Relaxed crystal structures

Ti3C2Sb (P63/mmc), relaxed in r2SCAN:
{"group": "P6_3/mmc", "cell": {"a": 3.175, "c": 18.221}, "sites": [["Ti", "2a", 0, 0, 0], ["Ti", "4f", "1/3", "2/3", 0.1267], ["C", "4f", "1/3", "2/3", 0.5698], ["Sb", "2b", 0, 0, 0.25]]}

Ti3C2P (P63/mmc), relaxed in r2SCAN:
{"group": "P6_3/mmc", "cell": {"a": 3.154, "c": 16.367}, "sites": [["Ti", "2a", 0, 0, 0], ["Ti", "4f", "1/3", "2/3", 0.1448], ["C", "4f", "1/3", "2/3", 0.5772], ["P", "2b", 0, 0, 0.25]]}

TiV2N (C2221), relaxed in r2SCAN:
{"group": "C222_1", "cell": {"a": 4.648, "b": 9.012, "c": 4.621}, "sites": [["Ti", "4a", 0.2859, 0, 0], ["V", "8c", 0.7975, 0.1786, 0.0302], ["N", "4b", 0, 0.3419, 0.25]]}
